Relaxed structures from a DFT study of randomly placed Si vacancies in ZrSi (Cmcm); 6.2 per 100 lattice sites, or 12% of the Si sites

They can include metastable forms, forms that only their symmetry keeps from distorting, and reference structures, such as a clean host or a free molecule. Many lattices were held, and may come from another functional. Learned potentials proposed many of the starting structures, and made any amorphous part.

A periodic cell (84 Si and 96 Zr atoms), relaxed in PBEsol with the lattice free:
180
Lattice="12.9357 -4.9355 -0.01 0.0086 -0.0073 -14.9338 5.5442 14.8071 0.004" pbc="T T T"
Si 11.09 -4.165 -14.008
Zr 7.39 -1.445 -14.005
Zr 11.112 -1.438 -14.003
Si 1.854 0.68 -14.046
Si 5.549 0.796 -13.995
Si 9.258 0.779 -13.998
Si 13.026 0.787 -13.985
Zr 1.894 3.474 -13.977
Zr 5.559 3.534 -13.986
Zr 9.277 3.508 -13.992
Zr 12.947 3.513 -14.006
Si 14.79 5.706 -14.016
Zr 11.072 8.425 -14.027
Zr 14.782 8.445 -14.001
Zr 3.728 8.461 -13.984
Si 5.538 10.596 -13.966
Si 9.24 10.571 -13.969
Si 12.924 10.639 -13.995
Zr 9.224 13.348 -13.989
Zr 5.546 13.367 -13.993
Si 11.064 5.644 -13.939
Zr 7.389 8.486 -13.946
Si 7.438 4.195 -12.168
Zr 5.478 6.269 -12.214
Zr 9.241 -3.513 -12.134
Zr 12.938 -3.501 -12.13
Si 5.522 -0.798 -12.147
Si 9.252 -0.78 -12.14
Si 12.962 -0.772 -12.138
Zr 3.687 1.431 -12.134
Zr 7.407 1.43 -12.126
Zr 11.123 1.416 -12.14
Zr 14.918 1.427 -12.135
Si 3.716 4.216 -12.1
Si 14.798 4.159 -12.144
Zr 9.181 6.348 -12.141
Zr 12.948 6.372 -12.142
Zr 16.632 6.371 -12.143
Si 12.901 9.077 -12.133
Si 16.644 9.096 -12.131
Zr 7.388 11.246 -12.14
Zr 11.065 11.284 -12.126
Si 7.377 13.994 -12.119
Si 11.075 5.631 -10.365
Zr 7.39 -1.462 -10.275
Zr 11.101 -1.456 -10.28
Si 1.856 0.765 -10.258
Si 5.539 0.752 -10.272
Si 9.263 0.757 -10.268
Si 13.007 0.783 -10.29
Zr 1.871 3.485 -10.257
Zr 5.567 3.467 -10.265
Zr 9.254 3.492 -10.272
Zr 12.936 3.509 -10.293
Si 7.331 5.685 -10.307
Si 14.801 5.7 -10.265
Zr 3.746 8.437 -10.307
Zr 7.357 8.406 -10.337
Zr 11.078 8.418 -10.258
Zr 14.784 8.424 -10.284
Si 5.538 10.571 -10.314
Si 9.231 10.573 -10.285
Si 12.928 10.62 -10.255
Si 16.618 10.556 -10.199
Zr 5.524 13.346 -10.244
Zr 9.233 13.341 -10.248
Si 3.719 4.244 -8.459
Zr 12.932 -3.498 -8.4
Si 5.547 -0.79 -8.398
Si 9.24 -0.792 -8.402
Si 12.938 -0.77 -8.41
Zr 3.7 1.45 -8.393
Zr 7.401 1.431 -8.404
Zr 14.813 1.439 -8.406
Zr 11.108 1.45 -8.42
Si 14.795 4.143 -8.439
Si 7.425 4.152 -8.409
Si 11.102 4.187 -8.423
Zr 16.67 6.325 -8.424
Zr 5.539 6.378 -8.434
Zr 9.244 6.373 -8.441
Zr 12.925 6.377 -8.415
Si 9.219 9.079 -8.424
Si 12.96 9.125 -8.379
Si 5.557 9.155 -8.385
Zr 7.367 11.3 -8.408
Zr 11.093 11.271 -8.38
Zr 14.758 11.274 -8.386
Si 7.349 14.024 -8.386
Zr 12.949 3.51 -6.559
Si 7.379 5.721 -6.563
Si 14.821 5.703 -6.568
Zr 11.106 8.436 -6.567
Zr 14.826 8.415 -6.56
Si 16.605 10.58 -6.576
Zr 7.392 -1.455 -6.522
Zr 11.088 -1.447 -6.525
Si 1.846 0.777 -6.533
Si 5.554 0.758 -6.526
Si 9.261 0.769 -6.539
Si 12.957 0.784 -6.55
Zr 1.87 3.502 -6.535
Zr 5.558 3.494 -6.538
Zr 9.275 3.511 -6.547
Si 3.723 5.706 -6.543
Si 11.078 5.65 -6.5
Zr 3.698 8.436 -6.549
Zr 7.39 8.44 -6.538
Si 9.221 10.636 -6.542
Zr 5.489 13.402 -6.525
Zr 9.231 13.361 -6.53
Zr 9.209 -3.505 -4.68
Zr 12.929 -3.49 -4.673
Si 5.533 -0.794 -4.656
Si 9.244 -0.773 -4.662
Si 12.945 -0.757 -4.668
Zr 3.693 1.44 -4.662
Zr 7.406 1.446 -4.671
Zr 11.111 1.439 -4.67
Zr 14.805 1.439 -4.668
Si 3.719 4.167 -4.657
Si 7.441 4.178 -4.674
Si 14.762 4.177 -4.68
Zr 5.56 6.385 -4.656
Zr 9.234 6.388 -4.68
Zr 12.934 6.356 -4.699
Zr 16.628 6.389 -4.679
Si 9.271 9.103 -4.671
Si 16.602 9.11 -4.664
Si 5.537 9.196 -4.728
Zr 7.376 11.312 -4.68
Zr 11.093 11.293 -4.683
Si 7.367 14.038 -4.667
Si 11.077 5.652 -2.856
Si 11.06 -4.14 -2.816
Zr 7.387 -1.45 -2.792
Zr 11.096 -1.426 -2.795
Si 5.553 0.776 -2.803
Si 9.261 0.786 -2.799
Si 12.967 0.79 -2.784
Zr 1.873 3.492 -2.794
Zr 5.571 3.502 -2.789
Zr 9.257 3.518 -2.79
Zr 12.942 3.52 -2.793
Si 3.74 5.711 -2.762
Si 7.386 5.705 -2.764
Si 14.786 5.727 -2.811
Zr 3.714 8.44 -2.794
Zr 7.383 8.441 -2.804
Zr 11.088 8.445 -2.795
Zr 14.758 8.458 -2.815
Si 5.546 10.645 -2.81
Si 12.92 10.582 -2.844
Si 9.223 10.666 -2.825
Zr 5.531 13.383 -2.814
Zr 9.224 13.374 -2.809
Si 1.849 0.688 -2.744
Si 16.646 9.106 -0.951
Zr 9.22 -3.49 -0.933
Zr 12.934 -3.497 -0.941
Si 5.498 -0.767 -0.93
Si 9.236 -0.759 -0.931
Si 12.964 -0.764 -0.924
Zr 3.695 1.455 -0.936
Zr 7.397 1.456 -0.936
Zr 11.114 1.457 -0.917
Zr 14.831 1.456 -0.93
Si 3.709 4.227 -0.882
Si 7.434 4.217 -0.878
Si 11.095 4.193 -0.932
Si 14.793 4.166 -0.938
Zr 9.243 6.394 -0.922
Zr 12.91 6.386 -0.943
Zr 16.64 6.381 -0.943
Si 5.562 9.118 -0.905
Si 9.217 9.114 -0.933
Si 12.916 9.102 -0.937
Zr 7.388 11.309 -0.933
Zr 11.065 11.314 -0.936
Zr 5.581 6.38 -0.84

A periodic cell (84 Si and 96 Zr atoms), relaxed in PBEsol with the lattice free:
180
Lattice="-12.9155 4.9402 -0.0006 -3.6912 -9.8819 -11.1947 -3.6923 -9.8873 11.1999" pbc="T T T"
Si -5.525 -9.112 -10.264
Zr -12.895 -6.36 -10.245
Si -10.971 -5.669 -8.489
Si -5.527 -10.651 -8.382
Zr -7.361 -8.46 -8.396
Zr -14.762 -8.424 -8.393
Zr -11.051 -8.428 -8.395
Zr -3.688 -8.446 -8.405
Si -14.756 -5.64 -8.339
Zr -5.563 -6.389 -6.553
Si -11.095 -4.19 -6.554
Si -7.408 -4.241 -6.621
Zr -11.065 -11.306 -6.514
Zr -7.366 -11.32 -6.529
Si -5.497 -9.178 -6.479
Si -16.61 -9.11 -6.516
Si -12.914 -9.101 -6.524
Si -9.217 -9.12 -6.531
Zr -16.62 -6.382 -6.515
Zr -12.888 -6.368 -6.547
Zr -9.222 -6.383 -6.526
Zr -14.795 -1.426 -6.547
Zr -5.567 -13.411 -4.659
Si -9.19 -10.67 -4.666
Zr -11.059 -8.437 -4.668
Zr -7.381 -8.431 -4.676
Zr -3.644 -8.439 -4.674
Si -11.061 -5.725 -4.658
Si -7.383 -5.699 -4.679
Si -3.731 -5.735 -4.675
Si -14.778 -5.632 -4.723
Zr -12.956 -3.508 -4.684
Zr -9.217 -3.506 -4.681
Zr -5.574 -3.499 -4.674
Si -12.934 -0.776 -4.676
Zr -9.355 -13.42 -4.626
Si -16.606 -10.661 -4.649
Si -12.904 -10.65 -4.648
Zr -14.763 -8.417 -4.649
Si -5.523 -9.197 -2.883
Zr -9.326 -16.204 -2.766
Si -7.439 -14.054 -2.805
Zr -18.481 -11.324 -2.785
Zr -14.742 -11.344 -2.784
Zr -11.055 -11.307 -2.791
Zr -7.371 -11.326 -2.788
Si -16.61 -9.111 -2.79
Si -12.904 -9.092 -2.785
Si -9.214 -9.118 -2.796
Zr -16.577 -6.382 -2.807
Zr -12.938 -6.369 -2.807
Zr -9.216 -6.379 -2.796
Zr -5.562 -6.402 -2.801
Si -11.09 -4.161 -2.826
Si -3.698 -4.185 -2.808
Zr -14.781 -1.466 -2.812
Zr -7.381 -1.459 -2.801
Zr -3.697 -1.456 -2.785
Zr -11.077 -1.439 -2.799
Si -12.928 0.771 -2.802
Si -14.69 -14.116 -2.748
Si -14.764 -4.26 -2.742
Si -7.395 -4.259 -2.742
Zr -9.301 -13.375 -0.968
Si -5.498 -10.644 -0.954
Zr -7.365 -8.472 -0.957
Si -1.844 -0.698 -0.987
Zr -7.394 -18.337 -0.928
Si -7.463 -15.601 -0.924
Zr -16.562 -13.421 -0.928
Zr -12.867 -13.369 -0.94
Zr -5.553 -13.383 -0.938
Si -16.611 -10.674 -0.933
Si -12.91 -10.644 -0.934
Si -9.204 -10.596 -0.902
Zr -14.756 -8.45 -0.921
Zr -11.046 -8.424 -0.942
Zr -3.718 -8.449 -0.933
Si -11.072 -5.702 -0.937
Si -3.733 -5.726 -0.926
Zr -12.914 -3.509 -0.929
Zr -9.246 -3.495 -0.934
Zr -5.55 -3.52 -0.934
Zr -1.861 -3.494 -0.921
Si -12.936 -0.78 -0.933
Si -9.213 -0.765 -0.926
Si -5.55 -0.785 -0.919
Zr -11.069 1.442 -0.929
Zr -7.349 1.471 -0.929
Zr -12.733 -16.27 0.882
Zr -9.368 -16.257 0.896
Si -18.442 -14.065 0.936
Si -11.093 -14.104 0.944
Si -7.435 -14.037 0.907
Zr -18.485 -11.335 0.921
Zr -14.749 -11.317 0.921
Zr -11.068 -11.329 0.917
Zr -7.378 -11.319 0.92
Si -16.607 -9.121 0.931
Si -12.87 -9.096 0.935
Si -5.578 -9.119 0.936
Zr -16.602 -6.38 0.936
Zr -12.907 -6.365 0.937
Zr -9.189 -6.353 0.909
Zr -5.584 -6.399 0.942
Si -14.765 -4.249 0.884
Si -7.394 -4.248 0.885
Zr -14.775 -1.456 0.946
Zr -7.378 -1.464 0.95
Zr -3.677 -1.451 0.936
Zr -11.067 -1.442 0.937
Si -12.924 0.764 0.941
Si -9.212 0.791 0.933
Si -5.518 0.768 0.942
Zr -12.903 3.497 0.93
Si -11.056 -4.16 0.957
Si -3.714 -4.179 0.954
Zr -16.561 -13.421 2.741
Si -9.232 -10.577 2.747
Si -7.466 -15.604 2.76
Zr -12.953 -13.376 2.766
Zr -9.26 -13.358 2.794
Zr -5.56 -13.392 2.786
Si -16.623 -10.676 2.786
Si -12.91 -10.653 2.793
Si -5.529 -10.668 2.794
Zr -3.697 -8.453 2.804
Zr -14.756 -8.438 2.793
Zr -11.04 -8.425 2.812
Zr -7.399 -8.432 2.795
Si -14.757 -5.704 2.804
Si -11.041 -5.712 2.789
Si -3.729 -5.727 2.807
Si -7.392 -5.635 2.845
Zr -12.913 -3.51 2.828
Zr -9.19 -3.496 2.804
Zr -5.578 -3.509 2.806
Zr -1.864 -3.508 2.823
Si -12.917 -0.777 2.815
Si -9.216 -0.76 2.803
Si -5.521 -0.785 2.81
Si -7.404 -14.072 4.659
Zr -14.768 -11.336 4.652
Zr -11.067 -11.335 4.666
Zr -7.387 -11.339 4.661
Si -16.619 -9.12 4.654
Si -12.892 -9.102 4.656
Si -9.206 -9.117 4.677
Si -5.564 -9.115 4.667
Zr -16.611 -6.381 4.683
Zr -12.881 -6.365 4.677
Zr -9.204 -6.398 4.674
Zr -5.581 -6.398 4.682
Si -14.771 -4.163 4.701
Si -10.987 -4.173 4.69
Si -3.769 -4.174 4.696
Zr -14.786 -1.439 4.685
Zr -11.054 -1.446 4.681
Zr -5.55 -13.382 6.523
Si -12.917 -10.655 6.531
Si -9.227 -10.661 6.545
Zr -3.724 -8.456 6.547
Zr -14.757 -8.446 6.529
Zr -11.052 -8.442 6.55
Si -5.549 -10.579 6.596
Zr -7.375 -8.436 6.558
Si -14.734 -5.722 6.552
Si -11.013 -5.72 6.575
Si -7.42 -5.657 6.56
Si -3.744 -5.729 6.559
Zr -12.876 -3.517 6.553
Zr -9.114 -3.525 6.588
Si -12.901 -9.11 8.408
Si -9.193 -9.12 8.414
Zr -16.596 -6.385 8.405
Zr -12.88 -6.367 8.409
Si -14.776 -4.162 8.409
Zr -9.19 -6.395 8.495
Zr -7.38 -8.479 10.291
Si -14.722 -5.721 10.262

A periodic cell (84 Si and 96 Zr atoms), relaxed in PBEsol with the lattice free:
180
Lattice="-1.8536 14.8068 -0.0091 0.0053 0.0098 -14.9426 -14.7783 0.0065 0.0054" pbc="T T T"
Si -12.927 0.729 -14.053
Si -9.233 0.719 -14.052
Si -5.519 10.581 -14.055
Zr -12.945 13.385 -14.083
Si -5.551 0.766 -14.015
Si -1.847 0.777 -14.009
Zr -12.908 3.504 -13.995
Zr -9.202 3.494 -13.986
Zr -5.568 3.51 -14.012
Zr -1.844 3.508 -14.005
Si -14.731 5.723 -14.001
Si -7.43 5.659 -13.977
Si -3.711 5.727 -14.006
Zr -14.778 8.446 -13.997
Zr -7.281 8.45 -14.006
Zr -11.059 8.472 -14.007
Zr -3.801 8.458 -14.005
Si -12.938 10.647 -14.016
Si -9.261 10.59 -13.955
Si -1.842 10.648 -14.009
Zr -9.264 13.369 -14.022
Zr -5.547 13.371 -14.037
Zr -1.83 13.371 -14.018
Zr -7.403 1.43 -12.154
Si -11.036 4.237 -12.182
Zr -5.585 6.354 -12.153
Si -1.911 9.09 -12.16
Zr -7.388 11.235 -12.158
Zr -14.763 11.314 -12.162
Zr -11.119 11.328 -12.158
Si -14.753 14.049 -12.173
Si -11.109 14.048 -12.181
Si -7.411 13.992 -12.165
Si -3.688 14.025 -12.16
Zr -3.707 1.44 -12.144
Zr -14.76 1.452 -12.138
Zr -11.071 1.463 -12.143
Si -14.761 4.183 -12.131
Si -3.734 4.169 -12.144
Zr -12.89 6.398 -12.131
Zr -9.234 6.361 -12.132
Zr -1.852 6.37 -12.135
Si -12.894 9.184 -12.103
Zr -3.699 11.318 -12.15
Si -12.909 0.781 -10.264
Si -9.234 0.789 -10.282
Si -5.559 0.773 -10.282
Si -1.847 0.78 -10.279
Zr -12.896 3.508 -10.273
Zr -9.225 3.507 -10.265
Zr -5.587 3.518 -10.281
Zr -1.852 3.514 -10.279
Si -14.743 5.745 -10.273
Si -11.056 5.715 -10.262
Si -7.423 5.657 -10.306
Si -3.73 5.728 -10.267
Zr -14.778 8.448 -10.29
Zr -11.041 8.428 -10.281
Zr -7.411 8.442 -10.301
Zr -3.723 8.447 -10.276
Si -9.289 10.6 -10.317
Si -5.544 10.582 -10.324
Si -1.808 10.642 -10.289
Zr -12.927 13.399 -10.287
Zr -9.261 13.373 -10.284
Zr -5.553 13.365 -10.28
Zr -1.829 13.375 -10.283
Si -12.906 9.182 -8.472
Zr -3.702 1.447 -8.406
Zr -14.77 1.454 -8.4
Zr -11.065 1.469 -8.406
Zr -7.401 1.478 -8.411
Si -14.767 4.186 -8.411
Si -11.065 4.243 -8.367
Si -3.717 4.17 -8.423
Si -7.389 4.263 -8.367
Zr -12.903 6.392 -8.408
Zr -9.226 6.396 -8.384
Zr -5.586 6.399 -8.418
Zr -1.847 6.373 -8.41
Si -9.225 9.126 -8.425
Si -5.573 9.121 -8.426
Si -1.858 9.092 -8.425
Zr -14.753 11.306 -8.402
Zr -11.096 11.327 -8.399
Zr -7.4 11.322 -8.416
Zr -3.697 11.31 -8.419
Si -14.747 14.037 -8.395
Si -7.415 14.042 -8.404
Si -3.693 14.042 -8.41
Si -11.095 14.067 -8.404
Si -9.234 0.747 -6.488
Si -12.912 0.79 -6.531
Si -5.558 0.787 -6.531
Si -1.842 0.781 -6.529
Zr -12.918 3.517 -6.536
Zr -5.551 3.515 -6.538
Zr -1.849 3.514 -6.545
Zr -9.228 3.553 -6.547
Si -14.738 5.728 -6.533
Si -3.74 5.727 -6.547
Zr -14.773 8.447 -6.54
Zr -11.067 8.457 -6.537
Zr -7.404 8.475 -6.542
Zr -3.704 8.456 -6.543
Si -12.931 10.64 -6.532
Si -1.834 10.646 -6.543
Si -9.259 10.662 -6.538
Si -5.539 10.67 -6.536
Zr -12.904 13.377 -6.528
Zr -9.269 13.385 -6.544
Zr -5.552 13.39 -6.528
Zr -1.828 13.377 -6.533
Zr -14.757 1.453 -4.663
Zr -11.076 1.477 -4.657
Zr -7.405 1.479 -4.661
Zr -3.703 1.45 -4.668
Si -14.774 4.181 -4.656
Si -11.081 4.23 -4.717
Si -7.393 4.245 -4.713
Si -3.697 4.183 -4.668
Zr -9.242 6.368 -4.712
Zr -5.569 6.39 -4.664
Zr -1.848 6.385 -4.682
Si -12.916 9.095 -4.657
Si -9.223 9.106 -4.657
Si -5.554 9.122 -4.666
Zr -14.78 11.314 -4.653
Zr -11.097 11.297 -4.65
Zr -7.395 11.321 -4.67
Zr -3.683 11.319 -4.676
Si -7.459 14.042 -4.661
Si -3.676 14.037 -4.664
Zr -12.906 6.368 -4.65
Si -1.855 9.175 -4.615
Si -14.711 14.051 -4.645
Si -12.923 0.717 -2.75
Si -9.237 0.698 -2.827
Si -5.558 0.781 -2.799
Si -1.848 0.776 -2.804
Zr -12.9 3.496 -2.795
Zr -9.243 3.489 -2.807
Zr -5.56 3.513 -2.802
Zr -1.852 3.505 -2.797
Si -14.758 5.735 -2.789
Si -11.05 5.684 -2.802
Si -7.423 5.72 -2.816
Si -3.719 5.737 -2.805
Zr -14.78 8.442 -2.779
Zr -11.056 8.42 -2.791
Zr -7.371 8.444 -2.795
Zr -3.717 8.457 -2.803
Si -12.959 10.649 -2.791
Si -9.245 10.647 -2.799
Si -5.514 10.596 -2.76
Zr -12.848 13.391 -2.774
Zr -9.351 13.393 -2.81
Zr -5.556 13.376 -2.813
Zr -1.808 13.406 -2.808
Zr -11.068 1.401 -0.951
Si -7.453 14.017 -0.959
Zr -14.778 1.445 -0.932
Zr -7.415 1.445 -0.938
Zr -3.704 1.442 -0.936
Si -14.768 4.167 -0.933
Si -11.05 4.197 -0.863
Si -7.406 4.168 -0.926
Si -3.717 4.168 -0.924
Zr -12.888 6.363 -0.93
Zr -9.236 6.384 -0.928
Zr -5.576 6.364 -0.924
Zr -1.855 6.366 -0.927
Si -12.909 9.085 -0.925
Si -9.176 9.106 -0.9
Si -1.905 9.13 -0.943
Zr -14.802 11.253 -0.935
Zr -11.089 11.288 -0.94
Zr -7.402 11.311 -0.933
Zr -3.662 11.312 -0.941
Si -3.669 14.025 -0.949
